Relaxed point defects in AuNb6Sb (Pm-3)

Each is one defect in a periodic cell, named by the atoms that it adds and removes. Nearby atoms may have rearranged, and its site needn't be the most stable one. Unless it was free, the lattice is the bulk crystal's, which may come from another functional.

One Nb vacancy (Au8Nb47Sb8), relaxed in r2SCAN:
63
Lattice="10.5045 0 0 0 10.5045 0 0 0 10.5045" pbc="T T T"
Au 0.033 0 0.001
Au 5.231 0 0
Nb 7.888 1.291 0.012
Nb 2.648 3.935 0.004
Nb 7.892 3.927 0.012
Au 0.011 5.252 0.006
Au 5.264 5.252 0.006
Nb 2.648 6.569 0.004
Nb 7.892 6.577 0.012
Nb 7.888 9.213 0.012
Nb 5.263 2.609 1.331
Nb 10.482 2.626 1.297
Nb 5.263 7.896 1.331
Nb 10.482 7.878 1.297
Nb 3.874 0 2.626
Nb 6.556 0 2.626
Nb 9.36 0 2.626
Sb 2.606 2.606 2.626
Sb 7.888 2.604 2.626
Nb 1.318 5.252 2.626
Nb 3.914 5.252 2.626
Nb 6.58 5.252 2.626
Nb 9.212 5.252 2.626
Sb 2.606 7.899 2.626
Sb 7.888 7.901 2.626
Nb 5.263 2.609 3.921
Nb 5.263 7.896 3.921
Nb 10.482 2.626 3.956
Nb 10.482 7.878 3.956
Nb 7.888 1.291 5.24
Nb 2.648 3.935 5.249
Nb 7.892 3.927 5.241
Au 0.011 5.252 5.246
Au 5.264 5.252 5.246
Nb 2.648 6.569 5.249
Nb 7.892 6.577 5.241
Nb 7.888 9.213 5.24
Au 0.033 0 5.251
Au 5.231 0 5.252
Nb 2.603 1.306 5.281
Nb 2.603 9.199 5.281
Nb 5.233 2.627 6.546
Nb 5.233 7.878 6.546
Nb 10.492 2.638 6.57
Nb 10.492 7.867 6.57
Nb 1.313 0 7.878
Nb 3.923 0 7.878
Nb 6.553 0 7.878
Nb 9.171 0 7.878
Sb 2.628 2.635 7.878
Sb 7.855 2.625 7.878
Nb 1.306 5.252 7.878
Nb 3.947 5.252 7.878
Nb 6.56 5.252 7.878
Nb 9.188 5.252 7.878
Sb 2.628 7.87 7.878
Sb 7.855 7.879 7.878
Nb 5.233 2.627 9.211
Nb 10.492 2.638 9.187
Nb 5.233 7.878 9.211
Nb 10.492 7.867 9.187
Nb 2.603 1.306 10.476
Nb 2.603 9.199 10.476

One Au vacancy (Au7Nb48Sb8), relaxed in r2SCAN:
63
Lattice="10.5045 0 0 0 10.5045 0 0 0 10.5045" pbc="T T T"
Nb 0.022 0 0.093
Au 5.225 0 0.093
Nb 7.905 1.282 0.055
Nb 7.881 3.94 0.064
Nb 7.881 6.564 0.064
Nb 7.905 9.222 0.055
Nb 5.305 2.688 1.34
Nb 10.488 2.667 1.312
Nb 5.305 7.816 1.34
Nb 10.488 7.837 1.312
Nb 6.553 0 2.649
Sb 2.621 2.604 2.6
Nb 1.318 5.252 2.595
Nb 6.582 5.252 2.608
Sb 2.621 7.9 2.6
Nb 3.89 0 2.699
Nb 9.33 0 2.696
Sb 7.895 2.606 2.676
Nb 3.923 5.252 2.668
Nb 9.235 5.252 2.654
Sb 7.895 7.898 2.676
Nb 5.231 2.564 3.942
Nb 5.231 7.94 3.942
Nb 0.02 2.602 3.966
Nb 0.02 7.902 3.966
Nb 2.627 1.294 5.248
Nb 2.658 3.934 5.227
Au 0.053 5.252 5.236
Au 5.305 5.252 5.223
Nb 2.658 6.57 5.227
Nb 2.627 9.211 5.248
Au 0.085 0 5.287
Au 5.268 0 5.322
Nb 7.9 1.287 5.292
Nb 7.908 3.927 5.294
Nb 7.908 6.577 5.294
Nb 7.9 9.217 5.292
Nb 10.454 2.647 6.569
Nb 5.274 2.672 6.577
Nb 5.274 7.833 6.577
Nb 10.454 7.858 6.569
Sb 2.62 2.632 7.847
Nb 9.2 5.252 7.843
Sb 2.62 7.872 7.847
Nb 3.947 0 7.88
Nb 6.552 0 7.949
Nb 9.204 0 7.879
Sb 7.863 2.626 7.93
Nb 1.295 5.252 7.909
Nb 3.941 5.252 7.854
Nb 6.571 5.252 7.917
Sb 7.863 7.878 7.93
Nb 1.277 0 7.979
Nb 0.011 2.598 9.232
Nb 5.201 2.554 9.231
Nb 0.011 7.907 9.232
Nb 5.201 7.95 9.231
Nb 2.632 1.315 10.452
Nb 2.631 3.955 10.492
Au 5.235 5.252 10.46
Au 10.478 5.252 10.478
Nb 2.631 6.549 10.492
Nb 2.632 9.189 10.452

One Sb vacancy (Au8Nb48Sb7), relaxed in r2SCAN:
63
Lattice="10.5045 0 0 0 10.5045 0 0 0 10.5045" pbc="T T T"
Nb 7.859 1.327 0.004
Nb 7.859 3.925 0.004
Au 5.267 5.257 0.019
Au 5.267 10.499 0.019
Nb 7.884 6.541 0.057
Nb 7.884 9.215 0.057
Nb 10.483 2.626 1.323
Nb 5.264 7.878 1.317
Nb 10.428 7.878 1.3
Nb 5.222 2.626 1.397
Nb 1.341 0.025 2.621
Nb 2.664 2.626 2.601
Nb 1.341 5.227 2.621
Nb 3.925 5.292 2.63
Nb 9.193 5.261 2.578
Sb 2.582 7.878 2.578
Nb 3.925 10.464 2.63
Nb 9.193 10.495 2.578
Sb 7.851 2.626 2.676
Nb 6.542 5.258 2.675
Sb 7.85 7.878 2.664
Nb 6.542 10.498 2.675
Nb 0.072 2.626 3.883
Nb 5.19 7.878 3.928
Nb 10.495 7.878 3.941
Au 5.226 0.017 5.215
Au 10.478 0.01 5.225
Nb 2.617 1.322 5.242
Nb 2.617 3.929 5.242
Au 5.226 5.235 5.215
Au 10.478 5.242 5.225
Nb 2.608 6.552 5.21
Nb 2.608 9.204 5.21
Nb 7.89 1.295 5.312
Nb 7.89 3.956 5.312
Nb 7.874 6.565 5.295
Nb 7.874 9.191 5.295
Nb 5.348 2.626 6.407
Nb 0.02 2.626 6.534
Nb 5.241 7.878 6.574
Nb 10.432 7.878 6.564
Nb 1.319 0.054 7.822
Nb 6.547 0.054 7.849
Sb 2.707 2.626 7.846
Nb 1.319 5.198 7.822
Nb 6.547 5.198 7.849
Sb 2.577 7.878 7.842
Sb 7.921 2.626 7.895
Nb 3.959 5.293 7.896
Nb 9.189 5.287 7.898
Sb 7.828 7.878 7.936
Nb 3.959 10.463 7.896
Nb 9.189 10.469 7.898
Nb 0.069 2.626 9.193
Nb 5.301 2.626 9.196
Nb 5.168 7.878 9.197
Nb 10.501 7.878 9.19
Au 0.038 0.015 10.5
Nb 2.671 1.348 10.489
Nb 2.671 3.904 10.489
Au 0.038 5.237 10.5
Nb 2.623 6.542 10.465
Nb 2.623 9.214 10.465
